Relaxed structures from a DFT study of a vacancy of B next to interstitial H in BN (P63/mmc); at the measured lattice

They can include metastable forms, forms that only their symmetry keeps from distorting, and reference structures, such as a clean host or a free molecule. Many lattices were held, and may come from another functional. Learned potentials proposed many of the starting structures, and made any amorphous part.

A supercell with the defect (47 B, 1 H and 48 N atoms, net moment 2 μB), relaxed in r2SCAN:
96
Lattice="7.512 0 6.661 -7.512 0 6.661 0 -8.6741 -6.661" pbc="T T T"
N -1.246 -7.959 -4.985
N 1.258 -7.959 -4.993
B 0.006 -7.236 -4.989
B 1.255 -7.965 -1.669
B 3.75 -7.957 -1.67
N 0.007 -7.245 -1.665
N 2.501 -7.236 -1.67
B 0.022 -5.813 -1.658
B 2.507 -5.793 -1.669
N 1.265 -5.063 -1.667
B 1.247 -3.618 -1.667
N 0.004 -2.878 -1.666
B -3.804 -7.971 -1.65
B -1.227 -7.975 -1.648
N -2.515 -7.423 -1.592
N -1.098 -4.97 -1.631
N -3.751 -7.959 1.663
N -1.246 -7.959 1.664
N 1.258 -7.959 1.667
N 3.762 -7.959 1.674
B -5.001 -7.236 1.663
B -2.497 -7.235 1.655
B 0.006 -7.236 1.665
B 2.511 -7.236 1.67
B 5.015 -7.235 1.68
N -5.002 -5.791 1.661
N -2.498 -5.791 1.658
N 0.006 -5.791 1.663
N 2.51 -5.791 1.668
N 5.014 -5.79 1.681
B -6.253 -5.068 1.665
B -3.748 -5.068 1.655
B -1.246 -5.068 1.656
B 1.258 -5.068 1.666
B 3.763 -5.068 1.677
B 6.266 -5.068 1.679
N -3.75 -3.622 1.66
N -1.246 -3.622 1.663
N 1.258 -3.622 1.665
N 3.762 -3.622 1.669
B -2.498 -2.899 1.663
B 0.006 -2.899 1.666
B 2.511 -2.899 1.667
N -2.498 -1.453 1.668
N 0.005 -1.453 1.668
N 2.509 -1.453 1.666
B -1.246 -0.73 1.671
B 1.258 -0.73 1.667
H 4.557 -5.537 4.909
N 3.677 -5.026 4.949
B -1.265 -7.954 4.992
B 1.234 -7.954 4.99
N -2.514 -7.233 4.993
N -0.015 -7.232 4.992
N 2.48 -7.23 4.988
B -2.513 -5.79 4.993
B -0.018 -5.788 4.994
B 2.477 -5.783 4.979
N -3.76 -5.067 4.992
N -1.265 -5.067 4.995
N 1.227 -5.062 4.992
B -3.765 -3.623 4.992
B -1.264 -3.624 4.995
B 1.237 -3.62 4.993
B 3.734 -3.607 4.98
B 6.242 -3.579 5.002
N -5.016 -2.9 4.992
N -2.514 -2.904 4.994
N -0.013 -2.901 4.996
N 2.484 -2.888 4.994
N 4.989 -2.885 4.99
B -5.027 -1.459 4.994
B -2.516 -1.462 4.999
B -0.002 -1.461 4.997
B 2.494 -1.449 4.994
B 4.995 -1.443 4.991
N -3.774 -0.751 4.999
N -1.256 -0.752 5
N 1.245 -0.731 4.994
N 3.745 -0.725 4.991
N 6.248 -0.723 4.992
N 0.006 -5.791 8.333
N -1.247 -3.622 8.333
N 1.258 -3.622 8.326
B -2.498 -2.899 8.33
B 0.006 -2.899 8.329
B 2.511 -2.899 8.324
N -2.498 -1.453 8.327
N 0.006 -1.453 8.327
N 2.51 -1.454 8.327
B -3.75 -0.73 8.326
B -1.246 -0.73 8.326
B 1.259 -0.73 8.327
B 3.763 -0.73 8.331
B -0.01 -1.437 11.653
N 1.241 -0.724 11.653

A supercell with the defect (47 B, 1 H and 48 N atoms, net moment 2 μB), relaxed in HSE06:
96
Lattice="7.512 0 6.661 -7.512 0 6.661 0 -8.6741 -6.661" pbc="T T T"
N -1.248 -7.96 -4.988
N 1.256 -7.961 -4.995
B 0.004 -7.237 -4.991
B -3.807 -7.974 -1.663
B -1.222 -7.979 -1.665
B 1.258 -7.963 -1.668
B 3.752 -7.955 -1.669
N -2.513 -7.433 -1.663
N 0.009 -7.243 -1.666
N 2.503 -7.235 -1.668
B 0.03 -5.811 -1.665
B 2.511 -5.791 -1.668
N 1.27 -5.061 -1.667
N -1.086 -4.963 -1.662
B 1.25 -3.616 -1.667
N 0.008 -2.874 -1.666
N -3.752 -7.96 1.659
N -1.248 -7.961 1.659
N 1.256 -7.961 1.665
N 3.76 -7.96 1.672
B -5.003 -7.237 1.661
B -2.499 -7.237 1.653
B 0.004 -7.237 1.662
B 2.509 -7.237 1.67
B 5.012 -7.237 1.678
N -5.004 -5.792 1.661
N -2.5 -5.792 1.653
N 0.004 -5.792 1.66
N 2.508 -5.792 1.67
N 5.012 -5.792 1.678
B -6.255 -5.069 1.665
B -3.751 -5.069 1.654
B -1.248 -5.069 1.654
B 1.257 -5.069 1.665
B 3.761 -5.069 1.678
B 6.264 -5.069 1.677
N -3.752 -3.623 1.661
N -1.248 -3.623 1.66
N 1.256 -3.623 1.665
N 3.76 -3.623 1.67
B -2.5 -2.901 1.662
B 0.004 -2.901 1.664
B 2.509 -2.901 1.667
N -2.5 -1.455 1.667
N 0.004 -1.455 1.666
N 2.508 -1.455 1.665
B -1.248 -0.731 1.668
B 1.256 -0.732 1.665
B -1.263 -7.953 4.994
B 1.235 -7.951 4.996
N -2.512 -7.232 4.993
N -0.014 -7.231 4.995
N 2.481 -7.228 4.998
B -2.511 -5.788 4.993
B -0.017 -5.786 4.995
B 2.475 -5.78 4.998
H 4.551 -5.53 5.003
N -3.758 -5.065 4.993
N -1.264 -5.065 4.994
N 1.226 -5.06 4.996
N 3.673 -5.02 5
B -3.763 -3.622 4.993
B -1.263 -3.623 4.994
B 1.238 -3.618 4.995
B 3.732 -3.603 4.997
B 6.247 -3.571 4.996
N -5.014 -2.9 4.994
N -2.513 -2.903 4.994
N -0.011 -2.901 4.994
N 2.484 -2.885 4.995
N 4.99 -2.882 4.996
B -5.026 -1.459 4.995
B -2.514 -1.462 4.995
B 0 -1.462 4.993
B 2.494 -1.446 4.993
B 4.996 -1.441 4.994
N -3.774 -0.751 4.996
N -1.253 -0.753 4.994
N 1.246 -0.729 4.993
N 3.747 -0.723 4.993
N 6.25 -0.721 4.994
N 0.004 -5.792 8.332
N -1.248 -3.623 8.332
N 1.256 -3.623 8.327
B -2.5 -2.901 8.33
B 0.004 -2.901 8.328
B 2.509 -2.901 8.324
N -2.5 -1.455 8.325
N 0.004 -1.455 8.326
N 2.508 -1.455 8.327
B -3.751 -0.731 8.324
B -1.248 -0.732 8.324
B 1.257 -0.732 8.326
B 3.761 -0.731 8.33
B -0.007 -1.434 11.655
N 1.244 -0.722 11.656

A supercell with the defect (47 B, 1 H and 48 N atoms, net moment 2 μB), relaxed in PBEsol:
96
Lattice="7.512 0 6.661 -7.512 0 6.661 0 -8.6741 -6.661" pbc="T T T"
N -1.244 -7.957 -4.98
N 1.26 -7.958 -4.989
B 0.009 -7.234 -4.982
B 1.25 -7.964 -1.684
B 3.748 -7.961 -1.678
N 0.004 -7.246 -1.672
N 2.499 -7.239 -1.679
B 2.502 -5.795 -1.669
N 1.258 -5.066 -1.662
B 1.244 -3.623 -1.656
N 0 -2.888 -1.651
B -3.78 -7.961 -1.614
B -1.244 -7.964 -1.631
B 0.004 -5.807 -1.626
B -1.269 -3.609 -1.617
N -2.509 -7.374 -1.475
N -1.137 -5.001 -1.478
N -3.749 -7.958 1.672
N -1.244 -7.958 1.674
N 1.26 -7.958 1.668
N 3.764 -7.958 1.676
B -4.998 -7.235 1.67
B -2.495 -7.233 1.664
B 0.008 -7.234 1.671
B 2.513 -7.235 1.669
B 5.017 -7.235 1.684
N -5 -5.789 1.667
N -2.496 -5.789 1.682
N 0.008 -5.79 1.671
N 2.512 -5.79 1.664
N 5.016 -5.789 1.691
B -6.25 -5.066 1.671
B -3.745 -5.068 1.669
B -1.245 -5.067 1.664
B 1.26 -5.067 1.665
B 3.764 -5.065 1.678
B 6.27 -5.066 1.684
N -3.748 -3.621 1.665
N -1.244 -3.62 1.673
N 1.26 -3.621 1.665
N 3.764 -3.62 1.664
B -2.495 -2.898 1.67
B 0.008 -2.898 1.669
B 2.512 -2.898 1.663
N -2.496 -1.452 1.672
N 0.008 -1.452 1.671
N 2.512 -1.452 1.665
B -1.243 -0.729 1.676
B 1.261 -0.729 1.67
H 4.574 -5.548 4.662
N 3.682 -5.031 4.791
B 2.48 -5.788 4.922
B 3.738 -3.612 4.928
B -1.264 -7.958 4.989
B 1.237 -7.958 4.983
N -2.513 -7.237 4.992
N -0.013 -7.236 4.987
N 2.487 -7.232 4.977
B -2.515 -5.792 4.994
B -0.016 -5.791 4.993
N -3.763 -5.069 4.992
N -1.265 -5.069 5.002
N 1.23 -5.065 4.978
B -3.767 -3.625 4.993
B -1.265 -3.625 4.999
B 1.237 -3.622 4.981
N -5.016 -2.901 4.993
N -2.515 -2.904 4.996
N -0.013 -2.902 4.999
N 2.486 -2.894 4.981
N 4.991 -2.894 4.978
B -5.024 -1.458 4.996
B -2.517 -1.46 5.008
B -0.005 -1.459 5
B 2.493 -1.452 4.983
B 4.995 -1.451 4.98
N -3.771 -0.745 5.016
N -1.259 -0.748 5.002
N 1.244 -0.734 4.986
N 3.746 -0.73 4.976
N 6.249 -0.729 4.99
N 0.008 -5.789 8.339
N -1.244 -3.621 8.337
N 1.26 -3.621 8.329
B -2.495 -2.897 8.331
B 0.009 -2.898 8.333
B 2.514 -2.898 8.326
N -2.496 -1.452 8.329
N 0.008 -1.452 8.33
N 2.512 -1.452 8.327
B -3.747 -0.728 8.329
B -1.243 -0.728 8.331
B 1.261 -0.729 8.329
B 3.765 -0.729 8.333
N 1.242 -0.728 11.649
B -0.011 -1.447 11.655

A supercell with the defect (47 B, 1 H and 48 N atoms, net moment 2 μB), relaxed in RPBE:
96
Lattice="7.512 0 6.661 -7.512 0 6.661 0 -8.6741 -6.661" pbc="T T T"
N -1.246 -7.96 -4.977
N 1.258 -7.96 -4.992
B 0.007 -7.237 -4.982
B 1.25 -7.961 -1.689
B 3.749 -7.958 -1.677
N 0.001 -7.241 -1.679
N 2.5 -7.237 -1.682
B 2.503 -5.793 -1.673
N 1.259 -5.064 -1.666
B 1.246 -3.62 -1.661
N 0.002 -2.885 -1.654
B -3.781 -7.961 -1.612
B -1.243 -7.963 -1.623
B 0.005 -5.805 -1.621
B -1.267 -3.603 -1.612
N -2.51 -7.379 -1.436
N -1.131 -4.993 -1.437
N -3.75 -7.96 1.672
N -1.245 -7.96 1.678
N 1.258 -7.96 1.667
N 3.762 -7.96 1.676
B -5 -7.237 1.666
B -2.497 -7.235 1.665
B 0.006 -7.236 1.674
B 2.511 -7.237 1.667
B 5.015 -7.237 1.686
N -5.001 -5.791 1.659
N -2.498 -5.791 1.679
N 0.007 -5.792 1.675
N 2.51 -5.792 1.66
N 5.014 -5.791 1.695
B -6.252 -5.068 1.666
B -3.746 -5.07 1.661
B -1.247 -5.069 1.666
B 1.258 -5.069 1.664
B 3.762 -5.068 1.675
B 6.267 -5.068 1.686
N -3.75 -3.623 1.656
N -1.246 -3.622 1.676
N 1.258 -3.623 1.663
N 3.762 -3.622 1.658
B -2.497 -2.901 1.667
B 0.006 -2.9 1.671
B 2.51 -2.9 1.659
N -2.498 -1.454 1.671
N 0.006 -1.454 1.671
N 2.51 -1.454 1.662
B -1.245 -0.731 1.677
B 1.259 -0.731 1.668
H 4.564 -5.54 4.641
N 3.687 -5.031 4.785
B 2.484 -5.786 4.922
B 3.741 -3.611 4.926
B -1.263 -7.956 4.993
B 1.24 -7.955 4.981
N -2.512 -7.235 4.997
N -0.011 -7.234 4.991
N 2.489 -7.23 4.973
B -2.513 -5.79 4.997
B -0.014 -5.789 4.999
N -3.761 -5.067 4.99
N -1.263 -5.067 5.007
N 1.234 -5.064 4.986
B -3.765 -3.623 4.988
B -1.263 -3.623 5
B 1.24 -3.62 4.987
N -5.015 -2.9 4.985
N -2.513 -2.902 4.993
N -0.011 -2.9 5.002
N 2.489 -2.893 4.987
N 4.994 -2.893 4.975
B -5.023 -1.456 4.991
B -2.515 -1.459 5.005
B -0.004 -1.457 4.999
B 2.495 -1.45 4.985
B 4.997 -1.449 4.98
N -3.77 -0.744 5.009
N -1.257 -0.745 5.001
N 1.245 -0.731 4.985
N 3.748 -0.728 4.978
N 6.25 -0.726 4.992
N 0.006 -5.791 8.341
N -1.246 -3.623 8.339
N 1.258 -3.623 8.324
B -2.497 -2.899 8.329
B 0.007 -2.9 8.332
B 2.512 -2.9 8.319
N -2.498 -1.454 8.329
N 0.006 -1.454 8.33
N 2.511 -1.454 8.323
B -3.749 -0.73 8.328
B -1.245 -0.73 8.333
B 1.259 -0.731 8.327
B 3.763 -0.731 8.331
N 1.244 -0.726 11.647
B -0.009 -1.444 11.654
